Relaxed surfaces of RbPb2BrI4 (C2/m)

Miller indices refer to the conventional cell with roughly a = 12.5 Å, b = 12.5 Å, c = 9.8 Å, beta = 129.7°. A slab's termination, or an adsorbate's site, needn't be the most stable one. Unless it was free, the lattice is the bulk crystal's, which may come from another functional.

A (100) slab (6 Br, 24 I, 12 Pb and 6 Rb atoms), relaxed in r2SCAN+rVV10 with the first 20 atoms held:
48
Lattice="9.8846 0 0 0 12.5282 0 0 0 30.283" pbc="T T F"
Br 4.27 6.264 12.374
I 2.016 3.132 12.744
I 2.016 9.396 12.744
Br 9.646 0 13.114
Pb 2.735 0 13.55
I 5.647 1.927 13.762
I 5.647 10.601 13.762
Rb 8.974 2.894 15.142
Pb 4.032 4.279 15.142
I 1.161 6.264 15.094
Pb 4.032 8.249 15.142
Rb 8.974 9.634 15.142
I 6.902 6.264 15.189
I 2.416 1.927 16.521
I 2.416 10.601 16.521
Pb 5.328 0 16.733
Br 8.302 0 17.169
I 6.047 3.132 17.539
I 6.047 9.396 17.539
Br 3.793 6.264 17.909
I 7.997 3.444 7.603
I 0.012 9.026 7.906
Br 5.682 6.655 8.624
I 1.756 4.83 8.993
Pb 8.421 6.375 9.006
I 7.342 12.524 9.83
Pb 9.723 2.413 9.867
Rb 4.983 3.413 10.131
I 2.837 0.064 10.311
Rb 4.938 9.477 10.289
Pb 9.755 10.726 10.515
I 8.207 4.353 11.687
I 8.174 8.281 11.683
Pb 1.412 6.157 12.011
Pb 6.651 6.157 18.272
I 9.741 4.353 18.596
I 9.773 8.281 18.6
Pb 8.192 10.726 19.768
I 5.226 0.064 19.972
Rb 3.125 9.477 19.994
Rb 3.08 3.413 20.152
Pb 8.225 2.413 20.416
I 0.721 12.524 20.453
I 6.307 4.83 21.29
Pb 9.526 6.375 21.277
Br 2.381 6.655 21.659
I 8.051 9.026 22.377
I 0.066 3.444 22.68

A (100) slab (6 Br, 24 I, 12 Pb and 6 Rb atoms), relaxed in r2SCAN+rVV10 with the first 19 atoms held:
48
Lattice="9.8846 0 0 0 12.5282 0 0 0 30.0711" pbc="T T F"
I 8.269 4.337 12.532
I 8.269 8.191 12.532
Pb 1.297 6.264 12.744
Br 4.27 6.264 13.18
I 2.016 3.132 13.55
I 2.016 9.396 13.55
Br 9.646 0 13.92
Pb 2.735 0 14.356
I 5.647 1.927 14.568
I 5.647 10.601 14.568
Rb 8.974 2.894 15.947
Pb 4.032 4.279 15.947
I 1.161 6.264 15.9
Pb 4.032 8.249 15.947
Rb 8.974 9.634 15.947
I 6.902 6.264 15.995
I 2.416 1.927 17.327
I 2.416 10.601 17.327
Pb 5.328 0 17.539
Pb 7.492 0 8.18
Br 0.353 0 8.487
I 7.831 3.145 8.582
I 7.831 9.383 8.582
Br 5.572 6.264 9.598
I 1.707 4.333 9.738
I 1.707 8.195 9.738
Pb 8.289 6.264 9.947
Pb 0.056 2.103 10.944
Pb 0.056 10.425 10.944
I 7.031 0 11.113
I 2.91 0 11.2
Rb 4.937 3.317 11.179
Rb 4.937 9.212 11.179
Br 8.315 0 17.991
I 6.05 3.133 18.287
I 6.05 9.395 18.287
Br 3.861 6.264 18.965
I 9.737 4.272 19.525
I 9.737 8.256 19.525
Pb 6.788 6.264 19.616
Pb 7.996 2.016 20.527
Pb 7.996 10.512 20.527
I 5.08 0 20.728
Rb 3.143 3.191 20.686
Rb 3.143 9.337 20.686
I 0.511 0 21.559
I 6.416 4.233 22.147
I 6.416 8.296 22.147

A (11-1) slab (8 Br, 32 I, 16 Pb and 8 Rb atoms), relaxed in r2SCAN+rVV10 with the first 26 atoms held:
64
Lattice="9.7602 0 0 1.8448 15.8511 0 0 0 31.2504" pbc="T T F"
Pb 5.802 6.357 13.004
Pb 1.845 14.282 13.004
I 4.146 3.683 13.393
I 9.948 11.608 13.393
Rb 0.922 5.638 13.56
Rb 6.725 13.564 13.56
I 0.489 1.733 14.024
I 6.291 9.659 14.024
Pb 7.124 2.012 14.383
Pb 3.166 9.938 14.383
I 7.459 5.312 15.496
I 3.501 13.238 15.496
I 3.824 6.937 15.625
I 9.626 14.863 15.625
I 4.146 0.637 15.754
I 9.948 8.562 15.754
Pb 4.481 3.937 16.867
Pb 10.284 11.863 16.867
I 1.356 4.216 17.227
I 7.159 12.141 17.227
Rb 0.922 0.311 17.69
Rb 6.725 8.236 17.69
I 7.459 2.267 17.857
I 3.501 10.192 17.857
Pb 1.845 7.518 18.247
Pb 7.647 15.444 18.247
I 2.277 0.766 7.779
I 7.995 2.578 7.973
I 3.993 10.484 8.053
Pb 8.376 5.575 9.274
Pb 4.366 13.761 9.254
I 5.356 6.281 9.421
I 11.081 14.089 9.576
Pb 0.312 1.569 10.041
I 1.669 4.38 10.004
I 7.419 12.079 9.967
Rb 4.883 2.266 10.055
Rb 10.688 10.276 10.088
Pb 5.637 9.595 10.512
Br 8.547 7.84 11.222
Br 4.613 15.603 11.543
I 7.811 4.03 11.781
I 3.836 11.882 11.838
Br 3.015 8.111 12.024
Br 6.947 0.203 12.07
Br 4.658 5.746 19.18
Br 10.435 13.69 19.227
I 9.613 9.918 19.412
I 3.794 1.919 19.47
Br 8.837 6.198 19.707
Br 4.902 13.961 20.029
Pb 7.812 12.205 20.738
I 9.936 1.57 21.246
Rb 6.722 3.684 21.196
Pb 1.533 4.38 21.209
Rb 2.762 11.524 21.163
I 6.031 9.721 21.283
I 2.368 7.711 21.675
I 8.094 15.519 21.829
Pb 3.229 0.374 21.976
Pb 9.084 8.04 21.996
I 9.457 11.317 23.198
I 3.61 3.371 23.278
I 9.328 5.183 23.471

A (110) slab (8 Br, 32 I, 16 Pb and 8 Rb atoms), relaxed in r2SCAN+rVV10 with the first 26 atoms held:
64
Lattice="9.8226 0 0 1.9575 15.8761 0 0 0 31.1288" pbc="T T F"
Pb 5.824 4.582 13.021
Pb 1.891 12.52 13.021
Br 7.383 7.128 13.367
Br 3.451 15.066 13.367
Rb 0.796 5.564 13.516
Rb 6.686 13.502 13.516
I 5.42 1.254 14.024
I 1.488 9.192 14.024
Pb 8.557 0.939 14.358
Pb 4.624 8.877 14.358
I 4.203 5.615 15.526
I 10.093 13.553 15.526
I 1.687 2.323 15.602
I 7.856 3.969 15.564
I 7.577 10.261 15.602
I 3.924 11.907 15.564
Pb 7.156 6.999 16.771
Pb 3.223 14.937 16.771
I 10.292 6.684 17.105
I 6.36 14.622 17.105
Rb 5.094 2.374 17.613
Rb 10.984 10.312 17.613
Br 8.33 0.81 17.762
Br 4.397 8.748 17.762
Pb 9.889 3.356 18.108
Pb 5.956 11.294 18.108
I 9.358 10.083 7.762
I 3.642 8.293 7.917
I 7.564 0.291 8
I 6.109 4.577 9.148
Pb 3.136 5.406 9.227
Pb 9.074 12.989 9.203
I 2.288 12.655 9.394
Rb 6.95 8.2 9.982
Pb 1.572 9.365 10
Rb 1.025 0.269 10.071
Br 10.146 6.721 10.143
Br 6.228 14.793 10.144
Pb 5.95 1.265 10.451
I 3.015 2.988 11.367
I 8.859 11.049 11.67
I 8.686 2.88 11.812
I 3.872 6.876 11.751
I 4.741 10.764 11.84
I 9.755 14.878 11.809
I 2.025 0.998 19.319
I 7.039 5.112 19.289
I 3.094 12.996 19.317
I 7.908 9 19.378
I 2.921 4.827 19.459
I 8.765 12.888 19.761
Pb 5.83 14.611 20.678
Br 5.552 1.083 20.985
Br 1.634 9.155 20.985
Pb 10.208 6.511 21.129
Rb 4.83 7.676 21.147
Rb 10.755 15.607 21.058
I 9.492 3.222 21.734
Pb 2.706 2.887 21.926
Pb 8.644 10.47 21.902
I 5.671 11.299 21.981
I 4.216 15.585 23.129
I 8.138 7.583 23.212
I 2.422 5.793 23.367

A (021) slab (6 Br, 24 I, 12 Pb and 6 Rb atoms), relaxed in r2SCAN+rVV10 with the first 20 atoms held:
48
Lattice="9.8226 0 0 0.1244 12.5276 0 0 0 30.3745" pbc="T T F"
I 5.42 0.059 12.348
I 7.856 3.152 12.775
I 7.919 9.416 12.775
I 0.47 6.244 13.201
Pb 7.156 6.291 13.658
I 4.203 4.436 13.806
Br 4.397 8.282 13.935
Rb 1.162 9.434 15.004
I 8.817 12.523 15.058
Pb 5.824 2.092 15.167
Pb 5.956 10.515 15.207
I 2.963 0.084 15.316
Rb 0.796 3.173 15.371
Br 7.383 4.324 16.44
I 7.577 8.171 16.569
Pb 4.624 6.316 16.716
I 1.488 6.363 17.173
I 3.862 3.191 17.6
I 3.924 9.455 17.6
I 6.235 0.02 18.026
I 1.724 3 7.683
I 4.337 12.202 8.365
I 8.434 10.569 8.943
Pb 1.378 0.228 9.018
Br 8.146 1.894 9.266
I 2.538 6.481 9.61
Rb 4.932 3.133 10.032
Pb 0.119 4.067 10.162
I 7.096 6.255 10.361
Rb 4.888 9.289 10.516
Pb 0.112 8.288 10.572
Br 1.756 10.473 11.534
I 1.759 1.881 11.684
Pb 8.412 0.018 11.758
Pb 3.238 0.039 18.618
I 0.175 10.713 18.725
Br 0.245 2.074 18.853
Pb 1.882 8.389 19.797
Rb 6.986 3.31 20
I 4.681 6.29 20.015
Pb 1.813 4.172 20.239
Rb 6.696 9.43 20.181
I 9.219 6.68 20.751
Br 3.345 10.639 21.187
Pb 0.47 0.399 21.339
I 3.722 1.951 21.326
I 7.58 12.452 22.024
I 0.088 3.19 22.65

A (001) slab (4 Br, 16 I, 8 Pb and 4 Rb atoms), relaxed in r2SCAN+rVV10 with the first 10 atoms held:
32
Lattice="8.8588 0 0 0 8.8588 0 0 0 31.0307" pbc="T T F"
Br 3.11 5.749 13.696
I 1.42 1.305 13.857
I 5.831 3.028 13.899
I 7.554 7.438 13.857
Rb 0.272 4.494 15.515
Rb 4.364 8.587 15.515
I 7.664 1.194 17.132
I 3.216 2.918 17.174
I 5.941 5.643 17.174
Br 1.527 7.332 17.334
Rb 4.602 0.116 8.271
I 3.201 5.752 9.518
I 7.557 7.412 9.549
I 1.487 1.315 9.554
Br 5.815 2.923 9.821
Pb 3.086 2.939 11.73
I 0.071 4.362 11.678
Pb 5.977 5.772 11.702
Pb 1.56 7.299 11.698
Pb 7.48 1.428 11.779
I 4.494 8.779 11.837
I 0.143 4.302 19.193
Pb 1.55 1.284 19.3
Pb 6.015 2.794 19.252
Pb 3.076 5.782 19.333
Pb 7.518 7.309 19.329
I 4.565 8.719 19.352
Br 7.68 1.3 21.21
I 3.149 2.907 21.477
I 5.938 5.669 21.482
I 1.435 7.329 21.513
Rb 0.034 4.106 22.76

A (10-1) slab (6 Br, 24 I, 12 Pb and 6 Rb atoms), relaxed in r2SCAN+rVV10 with the first 20 atoms held:
48
Lattice="9.7602 0 0 0 12.5282 0 0 0 30.4664" pbc="T T F"
I 5.314 6.264 12.404
I 7.781 3.132 12.805
I 7.781 9.396 12.805
I 0.489 0 13.207
Pb 7.124 0 13.662
I 4.146 1.927 13.903
I 4.146 10.601 13.903
Br 8.566 6.264 14.951
Rb 0.922 3.37 15.233
Pb 5.802 4.279 15.233
Pb 5.802 8.249 15.233
Rb 0.922 9.158 15.233
Br 3.039 6.264 15.515
I 7.459 1.927 16.563
I 7.459 10.601 16.563
Pb 4.481 0 16.804
I 1.356 0 17.259
I 3.824 3.132 17.661
I 3.824 9.396 17.661
I 6.291 6.264 18.062
I 1.851 3.086 7.76
I 4.248 6.523 8.378
I 8.298 8.284 8.946
Pb 1.417 5.959 8.977
I 7.955 4.307 9.072
Br 2.39 12.217 9.737
Pb 0.116 2.092 10.161
Rb 4.801 2.736 10.189
Rb 4.937 9.69 10.246
Br 7.035 0.011 10.599
Pb 0.043 10.588 10.593
I 1.752 8.234 11.576
I 1.727 4.29 11.652
Pb 8.301 6.252 11.84
Pb 3.304 6.252 18.627
I 0.117 4.29 18.814
I 0.093 8.234 18.89
Br 4.57 0.011 19.867
Pb 1.801 10.588 19.873
Rb 6.668 9.69 20.22
Pb 1.729 2.092 20.306
Rb 6.804 2.736 20.277
Br 9.215 12.217 20.73
I 3.65 4.307 21.395
Pb 0.428 5.959 21.489
I 3.307 8.284 21.52
I 7.357 6.523 22.088
I 9.754 3.086 22.706

A (20-1) slab (4 Br, 16 I, 8 Pb and 4 Rb atoms), relaxed in r2SCAN+rVV10 with the first 12 atoms held:
32
Lattice="9.8226 0 0 -1.8331 9.65 0 0 0 28.5133" pbc="T T F"
Pb -1.767 9.595 12.204
Br 5.55 3.537 12.267
I 2.37 6.17 12.4
I 2.927 0.078 14.214
I 8.459 6.76 14.214
I -0.345 2.787 14.3
Pb 2.791 3.245 14.257
Pb 5.323 6.302 14.257
I 5.187 9.469 14.3
I 5.744 3.377 16.113
Br 2.564 6.01 16.246
Pb -1.775 9.602 16.309
I 6.773 4.868 8.004
I 3.507 7.565 8.096
Pb 6.583 7.916 8.336
I -0.268 8.077 9.896
Br 8.153 1.085 10.1
Pb 4.046 4.888 10.115
I 2.041 2.404 10.957
Rb 4.963 0.103 11.104
Rb 8.786 4.5 11.089
I 5.981 7.15 11.203
I 2.133 2.397 17.31
Rb -0.672 5.047 17.424
Rb 3.151 9.444 17.409
I 6.073 7.143 17.556
Pb 4.068 4.659 18.398
Br -0.039 8.462 18.414
I 8.381 1.47 18.617
Pb 1.531 1.631 20.178
I 4.607 1.982 20.418
I 1.341 4.679 20.509

A (31-2) slab (12 Br, 48 I, 24 Pb and 12 Rb atoms), relaxed in r2SCAN+rVV10 with the first 38 atoms held:
96
Lattice="15.8813 0 0 -2.7509 19.4516 0 0 0 27.4315" pbc="T T F"
I 1.93 3.104 11.703
I 0.555 12.829 11.703
I 9.685 5.144 11.794
I 8.31 14.87 11.794
I 1.559 7.185 11.885
I 0.183 16.91 11.885
I 13.672 5.363 12.131
I 12.297 15.089 12.131
Br 7.696 8.419 12.383
Br 6.321 18.145 12.383
Rb 11.28 8.466 12.682
Rb 9.905 18.192 12.682
I 4.97 1.052 12.885
I 3.595 10.777 12.885
Pb 4.432 7.728 13.107
Pb 3.057 17.454 13.107
Pb 1.62 0.162 13.675
I 14.627 1.808 13.716
Pb 0.245 9.888 13.675
I 13.251 11.534 13.716
Pb 11.752 3.454 13.756
Pb 10.376 13.18 13.756
Pb 7.564 5.614 14.325
Pb 6.189 15.34 14.325
I 8.402 2.565 14.546
I 7.026 12.291 14.546
Rb 0.716 4.877 14.75
Rb -0.659 14.602 14.75
Br 4.3 4.923 15.048
Br 2.925 14.649 15.048
I 14.206 7.979 15.301
I 12.83 17.705 15.301
I 10.438 6.158 15.547
I 9.063 15.884 15.547
I 2.311 8.199 15.638
I 0.936 17.924 15.638
I 11.442 0.513 15.729
I 10.066 10.239 15.729
Br 13.296 3.132 7.809
I 1.124 2.22 7.886
I 7.547 13.954 7.95
I 8.913 4.233 7.976
I 3.271 12.272 8.282
Br 13.548 14.14 8.327
I 5.222 2.5 8.444
Rb 1.049 15.118 8.87
Rb 3.005 5.286 8.981
I 10.605 8.029 9.021
I 9.294 17.703 8.99
Pb 11.606 4.893 9.285
Pb 10.159 14.842 9.267
I 4.769 8.497 9.604
I 3.446 18.049 9.579
Pb 3.133 0.916 9.855
Pb 7.827 6.769 9.874
Pb 6.183 16.528 9.934
Pb 2.047 10.313 10.167
Pb 14.852 2.385 10.281
I -1.301 9.423 10.324
Pb 13.438 12.389 10.587
Rb 6.694 11.538 10.667
I 12.989 18.915 10.673
Rb 8.035 1.805 10.801
Br 11.647 1.941 11.161
Br 10.29 11.657 11.194
I 5.695 4.999 11.595
I 4.375 14.594 11.567
I 4.927 18.069 15.836
I 6.247 8.475 15.865
Br 0.331 11.411 16.238
Br 1.725 1.676 16.271
Rb 5.337 1.811 16.63
I 13.513 4.153 16.759
Pb 13.065 10.679 16.845
Rb 3.927 11.531 16.764
I 11.922 13.645 17.108
Pb 14.401 1.232 17.15
Pb 8.574 12.755 17.265
Pb 4.438 6.541 17.497
Pb 10.239 2.701 17.576
Pb 2.794 16.299 17.558
I 5.852 14.571 17.828
I 7.175 5.02 17.852
Pb -0.985 18.175 18.147
Pb 0.462 8.226 18.165
I 1.327 5.365 18.441
I 0.016 15.04 18.41
Rb 7.617 17.783 18.45
Rb 9.572 7.951 18.562
I 8.15 1.117 18.988
Br 12.954 8.928 19.105
I 7.35 10.797 19.15
I 12.249 1.397 19.545
I 3.074 9.114 19.482
I 1.708 18.836 19.456
Br 0.077 0.485 19.622

A (010) slab (4 Br, 16 I, 8 Pb and 4 Rb atoms), relaxed in r2SCAN+rVV10 with the first 12 atoms held:
32
Lattice="9.7602 0 0 1.8448 9.7109 0 0 0 28.4282" pbc="T T F"
Pb 5.802 4.855 12.229
I 1.657 1.33 12.287
I 9.948 8.381 12.287
Pb 8.439 1.571 14.214
I 5.314 2.026 14.214
Br 8.566 4.574 14.214
Br 3.039 5.137 14.214
I 6.291 7.685 14.214
Pb 3.166 8.14 14.214
I 1.657 1.33 16.141
I 9.948 8.381 16.141
Pb 5.802 4.855 16.199
I 11.072 6.958 8.044
Br 4.546 9.507 8.209
Pb 4.385 6.606 8.278
I 4.032 3.647 9.856
I 7.332 6.336 9.884
Pb 1.925 9.611 9.984
Rb 4.868 0.121 10.947
I 7.796 2.436 10.981
I 3.757 7.288 11.169
Rb 10.58 4.875 11.311
Rb 1.025 4.836 17.117
I 7.848 2.423 17.259
I 3.809 7.275 17.448
Rb 6.737 9.59 17.481
Pb 9.68 0.1 18.444
I 4.273 3.375 18.544
I 7.573 6.064 18.572
Pb 7.22 3.105 20.15
Br 7.059 0.204 20.22
I 0.533 2.752 20.384

A (110) slab (8 Br, 32 I, 16 Pb and 8 Rb atoms), relaxed in r2SCAN+rVV10 with the first 26 atoms held:
64
Lattice="9.8226 0 0 1.9575 15.8761 0 0 0 31.1288" pbc="T T F"
Pb 7.156 6.999 12.964
Pb 3.223 14.937 12.964
I 10.292 6.684 13.298
I 6.36 14.622 13.298
Rb 5.094 2.374 13.806
Rb 10.984 10.312 13.806
Br 8.33 0.81 13.955
Br 4.397 8.748 13.955
Pb 9.889 3.356 14.301
Pb 5.956 11.294 14.301
I 7.02 5.088 15.489
I 3.087 13.026 15.489
I 2.028 1.005 15.564
I 2.927 4.86 15.64
I 7.919 8.943 15.564
I 8.817 12.798 15.64
Pb 9.881 6.592 16.828
Pb 5.948 14.53 16.828
Br 5.55 1.2 17.174
Br 1.617 9.138 17.174
Rb 4.853 7.574 17.323
Rb 10.743 15.512 17.323
I 9.477 3.264 17.831
I 5.545 11.202 17.831
Pb 2.791 2.949 18.165
Pb 8.681 10.887 18.165
I 9.898 14.557 7.669
I 8.792 3.031 7.856
I 4.866 10.885 7.967
Pb 2.092 12.591 9.229
Pb 6.208 4.484 9.256
Br 7.401 7.111 9.518
Br 3.579 15.021 9.643
Rb 6.817 13.482 9.759
Pb 8.466 0.715 9.942
Rb 0.746 5.567 9.851
I 5.407 1.274 9.989
I 1.549 9.178 9.996
Pb 4.614 9.089 10.465
I 4.143 5.742 11.329
I 10.157 13.568 11.646
I 1.663 2.342 11.817
I 7.765 3.955 11.77
I 7.612 10.27 11.808
I 3.931 11.872 11.813
I 8.284 7.606 19.312
I 7.973 13.952 19.315
I 4.293 15.554 19.321
I 2.182 5.993 19.359
I 1.747 12.256 19.483
I 5.804 4.206 19.8
Pb 5.333 0.859 20.664
I 8.398 0.77 21.133
I 4.54 8.674 21.14
Pb 1.481 9.233 21.187
Rb 9.201 4.381 21.278
Rb 5.088 12.342 21.37
Br 8.326 10.803 21.486
Br 2.546 2.837 21.611
Pb 3.739 5.464 21.872
Pb 9.812 13.233 21.9
I 7.039 14.939 23.162
I 1.155 6.917 23.273
I 2.006 11.267 23.46

A (021) slab (6 Br, 24 I, 12 Pb and 6 Rb atoms), relaxed in r2SCAN+rVV10 with the first 19 atoms held:
48
Lattice="9.8226 0 0 0.1244 12.5276 0 0 0 30.2273" pbc="T T F"
Br 5.55 4.245 12.498
I 5.744 8.092 12.628
Pb 2.791 6.237 12.775
I 9.477 6.283 13.232
I 2.028 3.112 13.658
I 2.091 9.376 13.658
I 4.527 12.468 14.085
Pb 1.39 12.515 14.542
I 8.26 10.66 14.689
Br 8.33 1.979 14.818
Rb 5.094 3.13 15.887
I 2.927 6.22 15.942
Pb 0.066 4.211 16.091
Pb 9.881 8.316 16.051
I 7.02 6.308 16.2
Rb 4.853 9.397 16.254
Br 1.617 10.549 17.323
I 1.687 1.868 17.452
Pb 8.557 0.013 17.6
Pb 6.409 12.485 8.125
I 3.471 12.48 8.379
I 5.927 9.228 8.606
I 6.056 3.011 8.652
I 8.473 6.151 9.355
I 2.302 4.351 9.872
Pb 5.611 6.294 10.027
Br 2.426 8.138 10.089
Pb 4.008 10.306 11.038
Pb 3.961 2.132 11.063
Rb 9.081 9.285 11.14
I 6.921 12.361 11.052
I 1.169 12.522 11.399
Rb 8.768 3.113 11.452
I 5.388 0.066 18.122
I 7.859 3.123 18.394
I 7.947 9.446 18.443
I 0.433 6.256 19.099
I 4.197 4.399 19.73
Br 4.341 8.469 19.69
Pb 7.16 6.273 19.834
Rb 1.233 9.572 20.642
Pb 5.939 2.139 20.71
Pb 6.012 10.503 20.717
I 8.762 0.011 20.848
Rb 0.958 3.053 20.914
I 3.541 0.084 21.833
Br 7.616 4.271 22.019
I 7.625 8.257 22.286

A (22-1) slab (6 Br, 24 I, 12 Pb and 6 Rb atoms), relaxed in r2SCAN+rVV10 with the first 16 atoms held:
48
Lattice="8.8588 0 0 -0.138 15.1314 0 0 0 28.0435" pbc="T T F"
Rb 8.587 11.387 12.379
I 0 0.04 12.548
I -0.069 7.606 12.548
Rb 0.134 3.825 12.716
I 5.803 2.177 13.88
I 3.028 9.784 13.86
I 5.643 13.06 13.941
Pb 2.978 0.022 13.999
Br 2.972 5.655 13.954
Pb 5.764 7.619 13.951
Pb 1.382 7.665 15.525
Pb 7.455 0.068 15.573
Br 1.389 2.032 15.57
I 7.416 5.51 15.645
I 7.438 9.758 15.584
I 1.194 13.034 15.664
I 4.644 7.633 7.875
I 4.026 15.103 7.885
Rb 4.401 3.811 8.229
Rb 4.575 11.371 8.459
I 1.157 9.785 9.218
I 7.589 2.187 9.297
I 1.218 5.47 9.305
Br 7.374 13.107 9.495
Pb 7.339 7.595 9.749
Pb 1.255 15.108 9.702
Pb 5.874 0.038 10.71
Pb 2.91 7.665 10.659
I 3.052 2.14 11.134
Br 5.756 9.59 11.144
I 5.653 5.467 11.232
I 2.927 13.011 11.229
I 4.443 0.107 16.948
Rb 4.184 3.885 16.918
I 4.302 7.641 16.922
Rb 4.448 11.441 17.171
Pb 1.394 0.068 18.374
I 7.604 2.135 18.442
Pb 7.433 7.661 18.363
Br 7.349 13.382 18.403
I 1.212 9.707 18.502
I 1.234 5.663 18.629
Pb 5.517 0.09 19.793
Pb 3.419 7.709 19.846
Br 5.768 9.631 19.855
I 3.033 2.16 20.062
I 5.765 5.57 20.07
I 2.901 13.141 20.116

A (13-1) slab (12 Br, 48 I, 24 Pb and 12 Rb atoms), relaxed in r2SCAN+rVV10 with the first 38 atoms held:
96
Lattice="15.9963 0 0 2.5784 19.3493 0 0 0 27.4091" pbc="T T F"
Br 0.621 2.705 11.675
Br 1.911 12.379 11.675
I 8.643 4.837 11.786
I 9.932 14.512 11.786
Br 16.664 6.97 11.898
Br 17.953 16.645 11.898
I 4.706 5.037 12.164
I 5.995 14.712 12.164
I 10.594 8.245 12.46
I 11.884 17.92 12.46
I 13.485 0.828 12.904
I 14.774 10.502 12.904
Rb 6.909 7.995 12.964
Rb 8.198 17.67 12.964
Pb 13.947 7.46 13.084
Pb 15.236 17.134 13.084
Pb 2.066 9.571 13.61
Pb 3.356 19.246 13.61
I 3.699 1.503 13.705
I 4.988 11.178 13.705
Pb 6.62 3.111 13.799
Pb 7.909 12.785 13.799
Pb 10.736 5.222 14.325
Pb 12.025 14.896 14.325
Rb 1.778 4.686 14.445
Rb 3.067 14.361 14.445
I 9.909 2.179 14.505
I 11.198 11.854 14.505
I 14.088 4.437 14.949
I 15.377 14.111 14.949
I 3.98 7.645 15.245
I 5.269 17.319 15.245
Br 8.019 5.712 15.511
Br 9.308 15.386 15.511
I 16.04 7.844 15.623
I 17.329 17.519 15.623
Br 6.776 0.302 15.734
Br 8.065 9.977 15.734
I 1.306 1.456 7.884
Br 10.658 13.735 8.136
I 4.771 13.815 8.122
Br 9.374 4.093 8.169
I 3.608 4.703 8.236
I 15.097 11.915 8.288
I 13.355 2.351 8.391
I 8.767 17.256 9.048
I 7.42 7.592 9.107
Rb 15.862 4.95 9.159
Pb 8.044 14.34 9.263
Rb 17.159 14.752 9.257
Pb 6.482 4.651 9.401
I 13.707 8.138 9.59
I 14.854 17.769 9.578
Pb 10.361 6.366 9.732
Pb 11.929 16.18 9.848
Pb 15.133 0.552 9.925
Pb 16.25 9.926 10.183
Pb 3.206 2.038 10.332
Rb 11.819 11.335 10.382
I 3.625 8.978 10.527
Rb 10.461 1.709 10.571
Pb 4.712 11.951 10.615
I 6.606 1.513 10.862
I 5.023 18.413 10.906
I 7.958 11.174 10.986
I 13.846 14.304 11.439
I 12.585 4.75 11.48
I 13.387 17.606 15.929
I 12.126 8.052 15.97
I 2.018 11.182 16.423
I 0.791 1.494 16.547
I 4.952 3.943 16.503
Rb 12.932 1.298 16.839
Pb 5.263 10.405 16.794
I 6.351 13.378 16.882
Rb 14.152 11.021 17.028
Pb 4.191 0.969 17.077
Pb 9.722 12.43 17.226
Pb 8.261 2.455 17.484
Pb 14.042 6.176 17.561
Pb 15.61 15.99 17.677
I 11.118 4.588 17.831
I 12.264 14.218 17.819
Pb 3.493 17.705 18.008
Pb 1.931 8.016 18.146
Rb 8.813 7.604 18.152
Rb 10.11 17.406 18.25
I 2.556 14.764 18.302
I 1.209 5.1 18.361
I 10.039 0.656 19.018
I 10.875 10.442 19.121
I 6.368 17.653 19.173
Br 16.598 18.263 19.24
I 5.204 8.542 19.287
Br 15.314 8.621 19.273
I 6.092 1.551 19.525

A (021) slab (6 Br, 24 I, 12 Pb and 6 Rb atoms), relaxed in r2SCAN+rVV10 with the first 28 atoms held:
48
Lattice="9.8226 0 0 0.1244 12.5276 0 0 0 33.1377" pbc="T T F"
Pb 3.099 0.067 12.628
I 0.27 10.739 12.775
Br 0.34 2.058 12.904
Rb 6.927 3.21 13.973
I 4.76 6.299 14.027
Pb 1.891 8.396 14.136
Pb 1.899 4.29 14.177
I 8.853 6.387 14.286
Rb 6.686 9.477 14.34
Br 3.451 10.628 15.409
I 3.52 1.947 15.538
Pb 0.567 0.092 15.685
I 7.254 0.139 16.142
I 9.689 3.231 16.569
I 9.752 9.495 16.569
I 2.303 6.323 16.995
Pb 8.989 6.37 17.452
I 6.036 4.515 17.6
Br 6.23 8.362 17.729
Rb 2.995 9.513 18.798
I 0.703 0.075 18.852
Pb 7.657 2.172 18.961
Pb 7.789 10.594 19.001
I 4.796 0.163 19.11
Rb 2.629 3.252 19.165
Br 9.216 4.404 20.234
I 9.41 8.25 20.363
Pb 6.457 6.395 20.51
I 3.836 4.512 8.042
I 2.68 0.24 9.494
Pb 5.343 2.184 9.457
Rb 0.632 3.245 9.685
Br 7.255 4.189 10.468
Pb 4.418 6.331 10.91
I 1.41 6.382 11.298
I 4.016 9.425 11.677
I 3.835 3.247 11.839
I 6.213 0.157 12.017
I 3.343 6.305 21.121
I 5.721 3.215 21.299
I 5.665 9.565 21.461
I 8.146 0.08 21.84
Pb 5.138 0.131 22.228
Br 2.301 2.273 22.67
Rb 8.925 3.217 23.453
I 6.877 6.222 23.643
Pb 4.213 4.278 23.681
I 5.72 1.95 25.096

A (24-1) slab (8 Br, 32 I, 16 Pb and 8 Rb atoms), relaxed in r2SCAN+rVV10 with the first 32 atoms held:
64
Lattice="15.132 0 0 -7.4045 14.006 0 0 0 29.1573" pbc="T T F"
I -2.029 9.544 12.608
Br 2.1 9.425 12.667
Pb 7.733 9.368 12.695
Pb 7.647 4.714 12.803
I -2.043 4.779 12.836
I 2.205 4.702 12.875
Rb 3.823 1.294 12.965
I 0.04 1.4 13.178
I 7.606 1.4 13.178
Rb 11.389 1.507 13.391
I -5.28 12.028 13.52
I 5.603 12.105 13.481
Pb 0.162 12.092 13.553
I 9.837 7.262 13.748
Pb 0.076 7.438 13.661
Br 5.708 7.381 13.689
I 5.456 3.942 15.409
Pb 0.086 3.766 15.497
Br 9.585 3.823 15.468
Pb 7.728 13.118 15.605
I -1.963 13.183 15.637
I 2.286 13.106 15.676
Rb 3.904 9.698 15.766
I 0.121 9.804 15.979
I 7.687 9.804 15.979
Rb -3.662 9.911 16.193
I 2.205 6.425 16.321
I -2.043 6.502 16.283
Pb 7.647 6.49 16.354
I 2.19 1.66 16.55
Pb 7.561 1.836 16.462
Br 13.194 1.779 16.49
Pb 7.717 9.499 8.186
I 13.068 1.314 9.682
I -5.221 10.674 9.734
I 5.551 10.722 9.713
Br 2.04 1.223 9.883
I 0.13 6.746 9.942
I 7.683 7.179 10.066
Pb 7.578 0.923 10.17
Rb -3.568 7.092 10.464
I 5.517 3.812 10.723
Pb 0.086 3.707 10.804
I 9.754 3.729 10.754
Rb 3.799 7.255 10.77
Pb 7.77 13.446 10.81
I 2.274 12.931 10.938
Br -1.79 13.099 10.962
Br -5.453 12.112 18.195
I 5.615 12.28 18.219
Pb 0.119 11.764 18.347
Rb 11.495 3.95 18.387
I 9.777 7.393 18.435
Pb 0.075 7.497 18.353
I 5.539 7.475 18.403
Rb 3.729 4.112 18.693
Pb 7.715 10.282 18.987
I 7.61 4.026 19.092
I 0.031 4.459 19.215
Br -1.879 9.982 19.275
I 5.382 0.531 19.423
I 9.743 0.482 19.444
I 2.225 9.891 19.476
Pb 7.576 1.705 20.971
